Relaxed structures from a DFT study of one NH3 molecule in organosilicate glass (SiCOH) with one methyl group to each Si (modelled as Si22C22O33H66)

They can include metastable forms, forms that only their symmetry keeps from distorting, and reference structures, such as a clean host or a free molecule. Many lattices were held, and may come from another functional. Learned potentials proposed many of the starting structures, and made any amorphous part.

A cell of the film with one added NH3 (22 C, 69 H, 1 N, 33 O and 22 Si atoms), relaxed in r2SCAN+rVV10:
147
Lattice="12.3945 -0.1529 0.0934 -0.1521 12.0076 0.1371 0.0972 0.1353 11.3159" pbc="T T T"
H 4.604 3.853 0.139
H 4.974 2.126 0.228
H 11.351 10.862 0.335
H 5.042 10.152 0.439
C 5.384 11.19 0.362
H 1.137 0.677 0.477
H 12.096 2.632 0.526
H 6.249 3.328 0.501
Si 0.092 5.185 0.483
Si 7.228 11.292 0.495
H 7.665 1.702 0.672
C 5.194 3.101 0.673
C 5.705 6.762 0.756
H 4.662 6.45 0.889
H 2.564 1.56 1.026
H 9.174 3.402 1.044
H 9.677 7.194 0.964
H 8.412 4.98 1.137
C 9.101 8.117 1.089
C 0.691 8.648 1.135
H 2.425 11.795 1.142
C 1.955 0.667 1.201
O 1.536 5.087 1.238
H 6.347 6.023 1.246
H 1.102 9.662 1.168
H 4.911 11.766 1.165
H 5.829 7.712 1.291
H 12.03 8.55 1.511
H 9.73 8.845 1.609
C 8.841 4.176 1.743
O 11.384 5.439 1.7
H 8.256 7.906 1.752
H 1.208 8.049 1.892
O 7.663 10.884 2.014
H 8.067 3.766 2.395
H 3.889 8.885 2.381
Si 4.759 3.172 2.458
O 3.279 3.799 2.654
Si 10.263 4.818 2.704
Si 2.154 4.947 2.72
H 9.19 1.554 2.813
Si 1.292 0.66 2.918
O 2.8 6.363 3.134
O 4.722 1.693 3.15
O 0.47 2.035 3.176
O 0.136 11.411 3.246
O 5.825 4.098 3.265
O 9.976 10.617 3.263
Si 8.456 11.215 3.383
C 3.997 8.903 3.47
C 8.636 1.015 3.588
H 7.62 1.426 3.629
O 10.933 3.622 3.593
H 11.566 8.079 3.638
O 9.826 6.022 3.706
H 4.997 9.287 3.697
O 1.036 4.536 3.811
H 3.258 9.608 3.867
O 2.5 0.502 4.004
Si 11.347 10.501 4.146
Si 12.384 3.153 4.161
Si 3.743 7.213 4.151
O 5.163 6.435 4.322
Si 3.888 1.2 4.477
H 9.133 1.235 4.538
C 11.816 8.748 4.465
Si 5.964 5.053 4.566
H 0.498 8.821 4.566
O 7.671 10.439 4.586
O 8.314 7.892 4.747
O 7.52 5.359 4.776
Si 8.8 6.353 4.916
H 5.079 11.184 5.033
O 3.491 2.516 5.355
H 11.291 8.375 5.35
C 4.925 0.056 5.466
O 3.017 7.28 5.603
Si 7.96 9.218 5.621
O 11.076 11.286 5.565
H 5.841 0.564 5.79
C 12.285 2.721 5.942
O 5.394 4.284 5.879
H 11.544 1.928 6.086
H 0.18 6.205 6.08
H 0.859 2.503 6.197
H 5.623 8.65 6.152
Si 4.008 3.617 6.433
O 2.873 4.772 6.513
O 9.267 9.596 6.518
H 4.236 11.728 6.496
H 12.009 3.583 6.555
C 9.536 6.073 6.574
H 9.911 5.047 6.659
C 6.517 8.933 6.716
H 8.772 0.602 6.841
Si 2.496 6.325 6.821
H 10.353 6.759 6.81
Si 10.289 10.802 6.911
C 0.68 6.502 7.008
H 0.408 7.541 7.225
H 3.754 9.683 7.242
H 8.766 6.213 7.341
H 6.284 9.821 7.313
H 6.738 8.127 7.423
C 9.505 0.187 7.541
H 0.301 5.883 7.829
H 10.159 1 7.871
H 2.1 9.693 7.877
O 11.395 10.196 7.939
H 3.572 1.924 8.131
C 4.25 2.781 8.062
H 5.274 2.413 8.181
O 3.293 6.774 8.166
C 3.157 9.642 8.156
H 6.474 5.707 8.262
H 8.805 11.822 8.553
H 3.39 10.526 8.762
H 4.03 3.443 8.902
H 9.811 4.887 9.108
Si 3.518 8.099 9.094
C 6.245 5.524 9.319
H 5.276 5.022 9.351
Si 11.349 9.749 9.504
O 5.045 8.097 9.628
O 0.218 8.913 9.639
H 6.999 4.838 9.721
H 9.076 6.2 9.714
H 10.691 6.071 9.794
O 9.97 8.932 9.762
N 9.828 5.535 9.895
O 7.632 7.837 10.054
H 7.853 1.435 10.268
H 0.605 3.448 10.263
Si 6.182 7.11 10.268
H -0.005 11.938 10.275
O 2.546 7.966 10.395
H 10.627 11.919 10.381
H 11.253 3.582 10.573
C 11.463 11.242 10.583
O 0.317 6.538 10.726
H 5.126 11.716 10.717
Si 0.974 8.035 10.784
Si 8.68 8.867 10.752
O 8.014 10.351 10.791
C 12.22 3.557 11.081
C 8.139 1.102 11.272
H 9.233 1.116 11.336

A cell of the film with one added NH3 (22 C, 69 H, 1 N, 33 O and 22 Si atoms), relaxed in r2SCAN+rVV10:
147
Lattice="12.3945 -0.1529 0.0934 -0.1521 12.0076 0.1371 0.0972 0.1353 11.3159" pbc="T T T"
H 11.959 2.734 0.246
H 4.429 3.633 0.164
H 5.18 9.927 0.345
H 11.443 10.903 0.343
C 5.452 10.989 0.335
H 4.929 1.95 0.37
H 6.123 3.256 0.491
Si 0.115 5.257 0.487
Si 7.286 11.2 0.477
H 1.167 0.635 0.577
H 7.573 1.626 0.655
C 5.095 2.97 0.728
C 5.845 6.622 0.732
H 4.81 6.268 0.823
H 9.203 3.401 1.023
H 9.83 7.191 1.016
H 2.757 0.015 1.064
H 2.434 1.76 1.092
H 8.497 5.022 1.063
C 9.224 8.098 1.107
C 1.025 8.794 1.111
H 1.588 9.734 1.1
O 1.541 4.996 1.237
H 5.896 7.597 1.232
H 4.96 11.468 1.191
C 1.997 0.773 1.278
H 6.485 5.933 1.292
H -0.002 9.028 1.408
H 9.834 8.854 1.612
C 8.874 4.206 1.689
O 11.402 5.454 1.721
H 8.38 7.887 1.772
H 1.459 8.152 1.885
O 7.72 10.824 2.009
H 4.067 8.83 2.247
H 8.047 3.835 2.3
Si 4.743 3.148 2.526
Si 10.282 4.8 2.711
Si 2.142 4.937 2.737
H 9.141 1.553 2.767
O 3.27 3.788 2.766
Si 1.351 0.662 2.999
O 2.787 6.372 3.091
O 5.842 4.122 3.229
O 0.207 11.397 3.249
O 4.749 1.715 3.3
O 0.516 2.012 3.317
C 4.063 8.897 3.339
O 10.039 10.654 3.257
Si 8.501 11.199 3.374
O 10.933 3.555 3.538
H 11.643 8.102 3.524
C 8.616 1.004 3.554
H 7.585 1.374 3.603
H 5.035 9.297 3.65
H 3.286 9.614 3.628
O 0.989 4.569 3.805
O 9.847 5.949 3.77
O 2.552 0.457 4.081
Si 3.749 7.244 4.079
Si 11.406 10.494 4.136
Si 12.372 3.168 4.197
O 5.149 6.441 4.301
C 11.848 8.726 4.399
H 9.115 1.255 4.497
Si 5.953 5.062 4.549
Si 3.92 1.161 4.604
H 0.517 8.785 4.555
O 7.751 10.418 4.595
O 7.503 5.367 4.799
O 8.384 7.87 4.761
Si 8.813 6.318 4.965
H 5.14 11.151 5.076
H 11.272 8.311 5.231
O 3.481 2.415 5.55
O 3.006 7.403 5.518
Si 8.045 9.201 5.634
O 11.164 11.26 5.57
C 4.825 12.005 5.681
O 5.356 4.271 5.836
H 5.887 0.51 5.878
C 12.217 2.838 5.995
H 0.121 6.336 5.991
H 11.463 2.062 6.161
O 2.799 4.856 6.192
H 5.737 8.569 6.162
H 0.778 2.629 6.295
Si 3.933 3.712 6.415
O 9.36 9.574 6.523
H 11.932 3.734 6.554
C 9.52 6.048 6.64
H 4.304 11.629 6.567
Si 2.459 6.377 6.669
C 6.608 8.911 6.729
H 8.861 0.591 6.825
H 9.84 5.009 6.775
H 10.373 6.702 6.838
C 0.656 6.601 6.909
Si 10.374 10.785 6.917
H 3.873 9.427 7.099
H 0.423 7.644 7.152
H 6.329 9.81 7.287
H 8.767 6.266 7.406
C 9.578 0.167 7.537
H 6.85 8.14 7.468
H 0.282 5.98 7.729
H 10.226 0.976 7.891
O 3.283 6.65 8.046
H 2.373 9.711 7.987
O 11.483 10.199 7.954
C 3.442 9.493 8.099
C 4.015 3.295 8.2
H 6.664 5.385 8.327
H 2.562 0.461 8.44
H 4.776 2.553 8.454
H 3.041 2.892 8.497
H 8.858 11.795 8.532
H 3.908 10.33 8.629
H 4.183 4.204 8.782
Si 3.666 7.913 9.011
N 2.896 0.328 9.395
C 6.733 5.292 9.417
O 5.185 7.715 9.516
Si 11.462 9.767 9.523
H 6.039 4.507 9.723
H 7.746 4.952 9.662
O 0.407 9.029 9.666
O 10.132 8.877 9.794
H 2.567 1.12 9.944
H 2.263 11.511 9.89
H 0.512 3.691 10.064
O 7.761 7.795 10.06
H 7.829 1.362 10.254
Si 6.4 6.912 10.255
O 2.688 7.871 10.317
H 12.323 11.919 10.328
H 11.188 3.891 10.398
H 10.559 11.851 10.432
C 11.476 11.276 10.59
H 5.136 11.561 10.734
O 0.371 6.675 10.827
Si 1.153 8.106 10.785
Si 8.816 8.812 10.754
O 8.16 10.306 10.786
C 12.143 3.75 10.915
C 8.107 1.048 11.266
H 9.197 1.121 11.358

A cell of the film with one added NH3 (22 C, 69 H, 1 N, 33 O and 22 Si atoms), relaxed in r2SCAN+rVV10:
147
Lattice="12.3945 -0.1529 0.0934 -0.1521 12.0076 0.1371 0.0972 0.1353 11.3159" pbc="T T T"
H 5.004 2.401 0.088
H 6.326 3.552 0.343
H 11.602 2.696 0.397
H 11.101 10.746 0.422
H 4.942 10.783 0.42
H 1.089 0.605 0.506
H 7.585 1.777 0.506
C 5.265 3.369 0.527
Si 12.274 5.049 0.607
C 5.367 6.981 0.585
Si 7.351 11.356 0.552
H 4.338 6.624 0.717
H 2.55 1.531 0.879
H 9.217 7.048 0.87
C 8.798 8.055 0.984
H 2.453 11.764 1.015
C 1.988 0.625 1.13
H 6.038 6.287 1.101
H 5.432 7.949 1.095
O 1.332 4.959 1.208
C 0.564 8.681 1.156
H 0.93 9.712 1.177
C 5.648 11.05 1.214
H 9.059 3.409 1.278
H 9.559 8.674 1.471
H 8.183 4.912 1.64
H 11.925 8.527 1.614
H 7.946 7.998 1.671
O 8.437 11.161 1.748
H 5.259 11.924 1.749
O 11.227 5.457 1.789
H 1.167 8.099 1.861
H 5.689 10.22 1.929
C 8.767 4.098 2.079
Si 4.832 3.426 2.31
O 3.275 3.84 2.477
Si 2.101 4.93 2.623
H 3.799 9.179 2.651
H 8.116 3.561 2.772
Si 1.542 0.635 2.916
Si 10.28 4.737 2.906
O 2.701 6.394 2.942
O 5.002 1.965 3.012
O 5.754 4.504 3.1
O 0.674 1.968 3.236
Si 8.843 11.141 3.308
H 9.621 1.505 3.433
O 10.358 10.54 3.371
O 0.51 11.335 3.428
H 7.868 1.251 3.559
O 11.072 3.477 3.572
C 3.423 9.036 3.67
H 2.416 9.459 3.712
O 2.882 0.571 3.831
C 8.849 0.843 3.837
O 1.123 4.502 3.838
H 12.211 8.113 4.012
Si 0.13 3.228 4.102
O 9.969 5.833 4.062
Si 3.428 7.261 4.119
O 7.848 10.125 4.121
Si 4.218 1.342 4.318
O 4.958 6.72 4.283
H 4.056 9.616 4.349
Si 11.675 10.509 4.331
Si 5.884 5.405 4.437
O 7.407 5.863 4.587
H 5.533 11.407 4.642
H 8.919 0.873 4.927
C 12.118 8.803 4.855
Si 8.86 6.338 5.137
C 5.362 0.201 5.178
O 3.728 2.59 5.249
O 8.912 7.955 5.175
H 0.673 8.961 5.308
H 6.269 0.728 5.498
O 2.653 7.014 5.518
H 11.349 8.401 5.521
Si 8.111 9.328 5.527
O 11.329 11.43 5.648
O 5.449 4.543 5.741
H 5.862 8.395 5.824
C 0.028 2.83 5.888
H 12.101 1.639 6.094
H 0.012 5.791 6.199
H 4.771 11.762 6.213
H 1.011 2.945 6.354
Si 4.231 3.652 6.374
C 6.56 8.975 6.434
O 9.086 10.262 6.438
H 11.714 3.324 6.507
O 2.984 4.635 6.706
H 9.112 4.553 6.815
C 9.163 5.648 6.816
Si 2.347 6.128 6.846
H 6.07 9.895 6.766
H 9.476 1.381 6.899
Si 10.363 11.13 6.929
C 0.532 6.075 7.119
H 3.358 9.805 7.119
H 10.145 5.946 7.196
H 6.798 8.394 7.333
H 0.178 7.072 7.411
H 5.406 1.85 7.526
H 8.413 6.02 7.523
C 9.931 0.676 7.601
H 1.674 9.569 7.642
C 4.783 2.692 7.844
H 0.254 5.381 7.917
C 2.706 9.68 7.99
O 11.24 10.261 7.984
H 10.749 1.195 8.11
H 5.982 5.929 8.076
O 3.095 6.843 8.098
H 3.903 2.271 8.346
H 9.174 0.419 8.353
H 5.341 3.283 8.57
H 2.758 10.602 8.579
N 5.514 11.39 8.73
Si 3.218 8.208 8.971
H 6.5 11.503 8.962
C 5.827 5.73 9.143
H 5.268 10.461 9.078
H 5.157 0.059 9.16
H 4.856 5.238 9.237
H 6.609 5.041 9.478
O 4.768 8.354 9.451
Si 11.126 9.76 9.523
O -0.012 8.922 9.664
O 9.748 8.918 9.685
O 7.349 7.938 9.893
Si 5.86 7.306 10.1
H 7.157 1.423 10.208
H 0.205 3.526 10.194
O 2.328 8.01 10.324
H 10.901 3.834 10.482
H 12.131 11.753 10.504
H 10.368 11.874 10.539
Si 8.441 8.871 10.646
H 8.868 1.31 10.662
O 7.828 10.381 10.73
C 11.209 11.191 10.687
O 0.122 6.575 10.796
Si 0.776 8.07 10.798
C 7.843 1.179 11.026
C 11.84 3.669 11.019
H 4.793 4.275 11.315

A cell of the film (22 C, 66 H, 33 O and 22 Si atoms), relaxed in r2SCAN+rVV10:
143
Lattice="12.3945 -0.1529 0.0934 -0.1521 12.0076 0.1371 0.0972 0.1353 11.3159" pbc="T T T"
H 4.601 3.79 0.131
H 5.027 2.079 0.256
H 11.365 10.895 0.309
C 5.41 11.127 0.306
H 11.807 2.743 0.37
H 5.072 10.085 0.353
H 1.132 0.712 0.466
H 6.263 3.327 0.498
Si 0.055 5.255 0.505
Si 7.252 11.237 0.467
H 7.645 1.652 0.651
C 5.216 3.069 0.679
C 5.755 6.695 0.733
H 4.71 6.382 0.851
H 2.535 1.625 1.03
H 9.796 7.212 0.974
H 9.185 3.44 1.062
H 8.461 5.052 1.139
C 9.177 8.109 1.073
C 0.823 8.76 1.118
H 1.301 9.744 1.121
H 4.923 11.681 1.117
H 2.453 11.862 1.094
C 1.957 0.707 1.184
O 1.497 5.021 1.229
H 6.387 5.958 1.238
H 5.867 7.646 1.27
H 12.172 8.743 1.504
H 9.775 8.873 1.58
C 8.858 4.23 1.746
H 8.338 7.88 1.739
O 11.377 5.501 1.759
H 1.307 8.147 1.886
O 7.661 10.835 1.996
H 3.988 8.853 2.335
H 8.046 3.841 2.366
Si 4.775 3.16 2.463
O 3.3 3.807 2.639
Si 2.151 4.931 2.702
H 9.144 1.538 2.78
Si 10.272 4.831 2.756
Si 1.303 0.646 2.904
O 2.786 6.362 3.088
O 4.719 1.685 3.16
O 0.489 2.017 3.197
O 9.979 10.623 3.242
O 0.141 11.399 3.209
O 5.85 4.073 3.276
C 4.024 8.882 3.429
Si 8.449 11.19 3.363
C 8.596 0.994 3.555
H 7.573 1.387 3.594
O 10.95 3.593 3.569
H 11.59 8.084 3.577
H 5.005 9.275 3.718
O 1.05 4.521 3.812
O 9.831 5.971 3.82
H 3.256 9.586 3.769
O 2.513 0.458 3.984
Si 0.003 3.293 4.072
Si 3.738 7.199 4.113
Si 11.354 10.496 4.117
O 5.149 6.405 4.3
C 11.812 8.738 4.425
Si 3.88 1.181 4.478
H 9.088 1.226 4.506
Si 5.951 5.031 4.581
H 0.486 8.807 4.56
O 7.68 10.41 4.572
O 7.498 5.34 4.846
O 8.314 7.862 4.797
Si 8.785 6.324 5.011
H 5.093 11.183 5.048
H 11.257 8.349 5.284
O 3.45 2.49 5.353
C 4.925 0.054 5.478
O 11.1 11.281 5.539
O 3.005 7.28 5.561
Si 7.973 9.214 5.636
H 5.832 0.575 5.804
C 12.27 2.733 5.949
O 5.346 4.263 5.877
H 11.503 1.967 6.094
H 0.158 6.255 6.09
H 0.828 2.49 6.221
H 5.652 8.622 6.189
Si 3.949 3.611 6.42
H 12.012 3.612 6.548
O 2.819 4.773 6.459
O 9.289 9.608 6.512
H 4.236 11.721 6.505
C 9.505 6.079 6.686
C 6.536 8.955 6.742
H 8.819 0.626 6.817
H 9.857 5.05 6.819
Si 2.486 6.333 6.786
H 10.343 6.754 6.876
Si 10.32 10.809 6.892
C 0.679 6.556 7.005
H 0.434 7.605 7.205
H 3.797 9.648 7.223
H 6.278 9.865 7.293
C 9.544 0.2 7.52
H 8.753 6.277 7.459
H 6.775 8.191 7.487
H 0.294 5.963 7.842
H 10.201 1.006 7.861
H 2.169 9.703 7.917
O 11.429 10.206 7.918
C 4.156 2.818 8.074
O 3.325 6.749 8.118
H 3.461 1.976 8.164
H 5.172 2.437 8.221
H 6.468 5.652 8.226
C 3.234 9.617 8.157
H 8.833 11.835 8.525
H 3.515 10.487 8.762
H 3.935 3.517 8.884
Si 3.571 8.054 9.071
C 6.338 5.46 9.298
H 5.421 4.88 9.411
Si 11.388 9.766 9.486
H 7.176 4.838 9.634
O 5.096 8.014 9.608
O 0.293 8.98 9.636
O 10.03 8.913 9.739
O 7.693 7.785 10.047
H 0.42 3.59 10.18
Si 6.251 7.044 10.248
H -0.029 11.991 10.235
H 7.896 1.384 10.251
O 2.587 7.923 10.364
H 10.599 11.917 10.359
H 11.108 3.877 10.45
C 11.458 11.269 10.556
Si 8.74 8.822 10.726
H 5.163 11.675 10.666
O 0.299 6.636 10.796
Si 1.03 8.095 10.786
O 8.06 10.304 10.773
C 12.044 3.721 10.998
C 8.154 1.057 11.265
H 9.245 1.085 11.363

A cell of the film with one added NH3 (22 C, 69 H, 1 N, 33 O and 22 Si atoms), relaxed in r2SCAN+rVV10:
147
Lattice="11.8319 -0.1017 0.5703 -0.1065 12.2159 -0.0664 0.5727 -0.072 11.2829" pbc="T T T"
H 1.585 7.681 0.236
H 5.933 5.282 0.318
Si 1.665 0.942 0.41
H 2.554 6.215 0.497
O 5.12 1.802 0.656
H 8.238 4.099 0.799
O 1.283 11.615 0.789
H 11.156 1.487 0.938
O 11.509 5.086 0.926
H 4.703 6.409 0.899
C 1.861 6.917 0.968
Si 7.278 11.218 1.121
C 5.302 5.536 1.176
O 7.205 9.605 1.324
H 9.723 11.451 1.334
H 4.622 4.701 1.374
Si 0.386 6.008 1.58
Si 8.183 8.345 1.624
H 8.989 0.769 1.718
O 2.069 1.82 1.721
H 3.312 9.556 1.711
H 2.39 7.398 1.795
O 0.063 9.496 1.757
C 8.844 11.903 1.804
O 5.979 11.899 1.862
Si 5.578 1.219 2.093
Si 1.146 10.662 2.102
O 7.333 7.159 2.279
H 9.762 3.206 2.562
Si 6.327 5.942 2.645
C 2.805 10.013 2.568
O 6.782 2.108 2.667
O 0.835 4.939 2.718
O 9.328 8.834 2.662
O 11.121 6.914 2.801
H 3.443 10.833 2.92
H 8.91 11.708 2.88
O 4.29 1.283 3.087
Si 2.831 2.004 3.13
O 7.227 4.688 3.126
Si 10.831 8.47 3.16
O 0.501 11.517 3.338
H 2.749 9.276 3.376
O 2.995 3.582 3.452
C 9.372 2.943 3.551
H 5.953 9.824 3.611
Si 7.54 3.181 3.65
H 9.667 1.911 3.768
Si 1.917 4.739 3.912
O 5.417 6.41 3.905
O 2.781 6.111 4.097
O 1.957 1.361 4.321
H 9.873 3.6 4.273
H 7.014 8.676 4.435
C 6.388 9.56 4.579
H 0.186 8.921 4.71
Si 1.011 0.108 4.754
Si 4.141 6.536 4.892
H 7.031 10.388 4.896
C 10.969 8.751 4.974
H 0.264 3.508 5.222
H 5.77 2.982 5.338
O 4.004 8.108 5.31
H 10.474 9.682 5.269
C 6.864 2.932 5.357
C 1.025 4.261 5.448
H 10.507 7.925 5.522
H 10.707 1.236 5.573
H 7.141 1.946 5.748
O 1.757 11.37 5.687
Si 5.066 9.253 5.812
H 4.05 1.392 5.889
H 0.548 5.143 5.89
H 7.226 3.688 6.061
O 4.253 10.62 6.076
C 11.341 0.603 6.2
H 1.702 3.837 6.196
H 4.306 4.425 6.168
H 8.309 7.595 6.223
C 4.333 5.495 6.402
H 9.14 6.034 6.355
H 7.374 6.113 6.396
H 1.821 8.095 6.435
H 10.632 11.976 6.488
C 8.288 6.62 6.719
Si 3.039 11.503 6.71
C 3.745 1.035 6.876
H 5.269 5.698 6.932
N 1.144 7.539 6.957
H 11.636 1.192 7.075
H 3.507 5.708 7.089
H 7.171 11.603 7.086
O 5.726 8.735 7.205
H 2.98 1.715 7.268
H 9.681 3.37 7.354
H 12.058 7.856 7.382
H 4.616 1.076 7.536
H 8.426 10.607 7.846
H 1.349 7.65 7.949
H 8.604 0.159 8.039
H 8.275 2.538 8.041
C 7.822 11.515 7.964
H 1.641 5.294 8.124
C 9.282 2.907 8.264
H 2.13 9.819 8.254
C 2.54 10.829 8.356
H 9.913 2.045 8.502
Si 8.366 6.817 8.552
H 4.459 3.125 8.672
Si 5.812 8.576 8.817
H 1.762 11.452 8.81
O 9.754 7.59 8.928
O 7.139 7.701 9.133
H 3.406 8.105 9.131
H 3.383 10.802 9.054
H 1.882 3.926 9.224
C 1.727 5.008 9.176
O 8.315 5.374 9.302
H 4.407 6.646 9.305
H 11.594 9.919 9.266
H 5.99 3.534 9.458
C 4.353 7.718 9.519
O 5.943 10.043 9.508
Si 6.804 11.421 9.495
O 5.868 0.453 9.617
C 4.975 3.161 9.634
H 2.612 5.495 9.593
Si 9.264 4.092 9.684
O 10.79 4.618 9.914
C 11.062 9.754 10.209
H 10.2 10.431 10.226
H 4.464 3.896 10.266
Si 10.503 8.008 10.316
Si 5.002 1.526 10.477
O 11.784 7.013 10.507
H 12.247 0.87 10.617
H 0.845 2.597 10.63
Si 12.016 5.392 10.617
H 4.341 7.845 10.604
O 3.499 0.923 10.664
O 7.761 11.475 10.81
C 0.716 1.553 10.925
H 11.736 10.021 11.03
H 7.644 3.004 11.236
C 8.688 3.323 11.252
H 9.301 2.441 11.47
O 9.455 7.758 11.54

A cell of the film with one added NH3 (22 C, 69 H, 1 N, 33 O and 22 Si atoms), relaxed in r2SCAN+rVV10:
147
Lattice="11.8319 -0.1017 0.5703 -0.1065 12.2159 -0.0664 0.5727 -0.072 11.2829" pbc="T T T"
H 1.702 7.766 0.32
Si 1.806 0.974 0.413
H 7.982 3.534 0.425
H 2.676 6.302 0.57
O 1.136 11.688 0.644
O 5.235 1.944 0.654
H 11.453 1.947 0.817
H 4.804 6.407 0.81
O 11.678 5.137 0.932
C 1.973 6.994 1.046
C 5.479 5.588 1.075
H 4.889 4.673 1.192
Si 7.466 11.405 1.199
O 7.303 9.807 1.407
H 3.273 9.74 1.542
H 9.908 11.538 1.465
Si 0.488 6.067 1.612
Si 8.143 8.468 1.736
O 0.048 9.543 1.721
H 9.239 0.893 1.796
O 2.249 1.68 1.815
H 2.493 7.468 1.883
C 9.041 12.035 1.909
O 6.163 12.103 1.9
Si 1.083 10.767 1.989
Si 5.763 1.421 2.089
H 10.008 3.286 2.428
O 7.143 7.436 2.443
C 2.788 10.2 2.409
O 6.988 2.33 2.584
Si 6.411 6 2.605
H 3.411 11.052 2.711
O 0.9 4.997 2.763
O 11.18 6.953 2.788
O 9.342 8.854 2.754
O 7.555 4.892 2.907
H 9.083 11.864 2.991
O 4.538 1.475 3.158
Si 2.987 1.958 3.22
Si 10.87 8.5 3.171
H 2.801 9.48 3.235
O 0.446 11.675 3.19
C 9.622 3.101 3.437
Si 7.801 3.402 3.521
O 2.963 3.538 3.553
H 9.901 2.085 3.731
O 5.455 6.082 3.913
H 5.553 10.46 3.871
Si 1.936 4.734 3.982
H 10.138 3.806 4.101
O 2.827 6.076 4.236
O 2.243 1.144 4.399
H 6.934 9.569 4.519
Si 1.093 0.022 4.681
H 0.31 8.879 4.672
C 6.076 10.193 4.794
Si 4.259 6.447 4.935
C 11.082 8.766 4.975
C 7.108 3.26 5.231
H 6.02 3.377 5.208
O 4.24 8.051 5.205
H 6.454 11.118 5.243
H 0.291 3.471 5.281
H 10.648 9.719 5.294
O 1.636 10.988 5.41
C 1 4.275 5.497
H 10.598 7.964 5.54
H 4.915 1.23 5.635
H 7.332 2.269 5.644
H 10.993 1.406 5.655
H 7.518 4.012 5.91
H 0.432 5.131 5.879
Si 4.983 9.29 5.96
C 11.538 0.641 6.215
H 1.668 3.925 6.29
H 8.353 7.753 6.344
H 4.357 4.437 6.377
H 9.19 6.191 6.388
H 7.422 6.26 6.359
H 1.827 8.01 6.397
H 10.715 12.082 6.438
C 4.442 5.521 6.519
N 4.773 1.181 6.643
O 3.85 10.264 6.607
C 8.318 6.741 6.761
Si 2.23 10.406 6.815
H 4.633 0.195 6.864
H 5.403 5.72 7.005
H 11.922 1.102 7.13
H 5.647 1.457 7.086
H 10.033 3.952 7.1
C 1.489 8.737 7.145
H 0.395 8.76 7.113
H 3.656 5.822 7.22
O 5.853 8.713 7.208
H 7.709 12.044 7.155
H 8.783 2.768 7.503
C 9.696 3.249 7.868
H 2.542 0.362 8.008
H 10.465 2.478 7.966
H 8.94 11.062 7.964
H 1.608 5.827 8.115
H 1.78 8.369 8.135
C 8.267 11.918 8.09
C 1.922 11.634 8.161
H 8.986 0.595 8.311
H 0.85 11.84 8.257
H 4.352 2.91 8.628
Si 8.322 6.81 8.606
Si 5.941 8.712 8.835
H 1.906 4.272 8.9
C 1.728 5.335 9.086
O 9.646 7.652 9.056
H 2.276 11.28 9.134
O 7 7.54 9.206
O 8.36 5.325 9.271
H 3.855 7.474 9.282
H 5.802 3.617 9.373
H 11.481 9.965 9.429
O 6.473 10.146 9.363
Si 9.409 4.085 9.492
H 3.648 9.221 9.537
Si 7.14 11.609 9.512
O 6.078 0.526 9.644
C 4.858 3.099 9.581
H 2.62 5.747 9.566
C 4.337 8.379 9.661
H 0.78 1.478 9.927
O 10.832 4.676 10.014
H 4.24 3.782 10.175
Si 10.387 8.064 10.448
C 10.94 9.811 10.367
H 10.099 10.511 10.384
Si 5.121 1.528 10.496
H 7.839 2.441 10.459
O 11.69 7.109 10.647
H 1.433 2.929 10.72
Si 12.042 5.516 10.658
H 4.507 8.247 10.734
O 3.711 0.761 10.771
C 8.762 2.935 10.771
C 1.078 1.909 10.887
O 8 11.665 10.889
H 9.5 2.151 10.979
H 11.624 10.058 11.185
H 6.741 5.375 11.517
O 9.335 7.77 11.662
